Relaxed structures from a DFT study of these cases:
- Mg in place of one Cu atom in the top plane of the Cu(111) surface
- Mg in place of one Cu atom 2.1 Å below the Cu(111) surface
- Mg in place of one Cu atom 4.1 Å below the Cu(111) surface

They can include metastable forms, forms that only their symmetry keeps from distorting, and reference structures, such as a clean host or a free molecule. Many lattices were held, and may come from another functional. Learned potentials proposed many of the starting structures, and made any amorphous part.

A slab (53 Cu and 1 Mg atoms), relaxed in rev-vdW-DF2 with the first 18 atoms held:
54
Lattice="7.6515 0 0 -3.8258 6.6264 0 0 0 23.9" pbc="T T F"
Cu 0 0 5.5
Cu 2.55 0 5.5
Cu 5.101 0 5.5
Cu -1.275 2.209 5.5
Cu 1.275 2.209 5.5
Cu 3.826 2.209 5.5
Cu -2.55 4.418 5.5
Cu 0 4.418 5.5
Cu 2.55 4.418 5.5
Cu 0 1.472 7.583
Cu 2.551 1.472 7.583
Cu 5.101 1.472 7.583
Cu -1.275 3.681 7.583
Cu 1.275 3.681 7.583
Cu 3.826 3.681 7.583
Cu -2.551 5.89 7.583
Cu 0 5.89 7.583
Cu 2.55 5.89 7.583
Cu 1.276 0.737 9.662
Cu 3.827 0.736 9.665
Cu 6.374 0.736 9.665
Cu -0.001 2.947 9.665
Cu 2.551 2.946 9.665
Cu 5.101 2.945 9.661
Cu -1.274 5.153 9.665
Cu 1.274 5.154 9.673
Cu 3.825 5.152 9.665
Cu 1.275 2.212 11.738
Cu 3.826 2.209 11.737
Cu 6.374 2.21 11.738
Cu 5.1 4.415 11.738
Cu -1.273 6.624 11.738
Cu 3.823 6.625 11.738
Cu 0.001 4.418 11.753
Cu 2.548 4.418 11.752
Cu 1.274 6.624 11.752
Cu 0 1.471 13.811
Cu 2.545 1.47 13.811
Cu 5.097 1.471 13.825
Cu -1.277 3.681 13.826
Cu 3.822 3.68 13.825
Cu -2.552 5.891 13.811
Cu 1.273 3.695 13.859
Cu 0.01 5.882 13.86
Cu 2.537 5.882 13.857
Cu 1.27 0.734 15.876
Cu 3.807 0.757 15.879
Cu 6.383 0.757 15.878
Cu -0.021 2.918 15.878
Cu 2.559 2.918 15.879
Cu 5.095 2.942 15.891
Cu -1.309 5.15 15.878
Cu 3.847 5.15 15.878
Mg 1.269 5.151 16.451

A slab (53 Cu and 1 Mg atoms), relaxed in rev-vdW-DF2 with the first 18 atoms held:
54
Lattice="7.6515 0 0 -3.8258 6.6264 0 0 0 23.9" pbc="T T F"
Cu 0 0 5.5
Cu 2.55 0 5.5
Cu 5.101 0 5.5
Cu -1.275 2.209 5.5
Cu 1.275 2.209 5.5
Cu 3.826 2.209 5.5
Cu -2.55 4.418 5.5
Cu 0 4.418 5.5
Cu 2.55 4.418 5.5
Cu 0 1.472 7.583
Cu 2.551 1.472 7.583
Cu 5.101 1.472 7.583
Cu -1.275 3.681 7.583
Cu 1.275 3.681 7.583
Cu 3.826 3.681 7.583
Cu -2.551 5.89 7.583
Cu 0 5.89 7.583
Cu 2.55 5.89 7.583
Cu 1.271 0.739 9.664
Cu 3.825 0.738 9.671
Cu 6.379 0.739 9.664
Cu -0.001 2.94 9.664
Cu 2.552 2.946 9.682
Cu 5.098 2.946 9.682
Cu -1.278 5.152 9.671
Cu 1.276 5.152 9.671
Cu 3.825 5.151 9.682
Cu 2.532 0.009 11.738
Cu 5.117 0.009 11.738
Cu -0.002 4.398 11.738
Cu -0.001 0.003 11.758
Cu -1.275 2.208 11.758
Cu 1.272 2.208 11.758
Cu 3.824 2.203 11.777
Cu -2.549 4.418 11.778
Cu 2.546 4.418 11.777
Cu -0.002 1.474 13.86
Cu 2.536 1.499 13.875
Cu 5.11 1.499 13.875
Cu -1.295 3.657 13.875
Cu 1.291 3.657 13.875
Cu 3.824 3.68 13.878
Cu -2.583 5.888 13.875
Mg -0.003 5.889 13.915
Cu 2.577 5.888 13.875
Cu 1.279 0.735 15.928
Cu 6.368 0.735 15.928
Cu -0.002 2.956 15.928
Cu 3.824 0.759 16.029
Cu 2.552 2.948 15.955
Cu 5.096 2.948 15.955
Cu -1.298 5.144 16.029
Cu 1.293 5.145 16.029
Cu 3.824 5.151 15.954

A slab (53 Cu and 1 Mg atoms), relaxed in rev-vdW-DF2 with the first 18 atoms held:
54
Lattice="7.6515 0 0 -3.8258 6.6264 0 0 0 23.9" pbc="T T F"
Cu 0 0 5.5
Cu 2.55 0 5.5
Cu 5.101 0 5.5
Cu -1.275 2.209 5.5
Cu 1.275 2.209 5.5
Cu 3.826 2.209 5.5
Cu -2.55 4.418 5.5
Cu 0 4.418 5.5
Cu 2.55 4.418 5.5
Cu 0 1.472 7.583
Cu 2.551 1.472 7.583
Cu 5.101 1.472 7.583
Cu -1.275 3.681 7.583
Cu 1.275 3.681 7.583
Cu 3.826 3.681 7.583
Cu -2.551 5.89 7.583
Cu 0 5.89 7.583
Cu 2.55 5.89 7.583
Cu 1.274 0.735 9.676
Cu 3.825 0.733 9.689
Cu 6.376 0.735 9.676
Cu -0.001 2.924 9.654
Cu 2.547 2.946 9.689
Cu 5.103 2.946 9.689
Cu -1.294 5.163 9.654
Cu 1.292 5.163 9.654
Cu 3.825 5.154 9.676
Cu 2.536 0.025 11.782
Cu 5.114 0.025 11.782
Cu 1.291 2.182 11.782
Cu 3.825 2.207 11.789
Cu 6.358 2.181 11.782
Mg -0.002 4.415 11.797
Cu 2.58 4.415 11.783
Cu 5.069 4.415 11.783
Cu 3.825 6.625 11.771
Cu -0.001 1.478 13.873
Cu 2.555 1.474 13.898
Cu 5.095 1.474 13.898
Cu -1.299 3.666 13.931
Cu 1.297 3.667 13.931
Cu 3.825 3.674 13.898
Cu -2.546 5.886 13.873
Cu -0.001 5.914 13.93
Cu 2.544 5.886 13.873
Cu 1.273 0.734 15.939
Cu 6.377 0.734 15.939
Cu 3.825 5.154 15.939
Cu 3.825 0.74 15.981
Cu -0.001 2.94 15.968
Cu 2.555 2.94 15.981
Cu 5.095 2.94 15.981
Cu -1.279 5.154 15.968
Cu 1.278 5.154 15.968
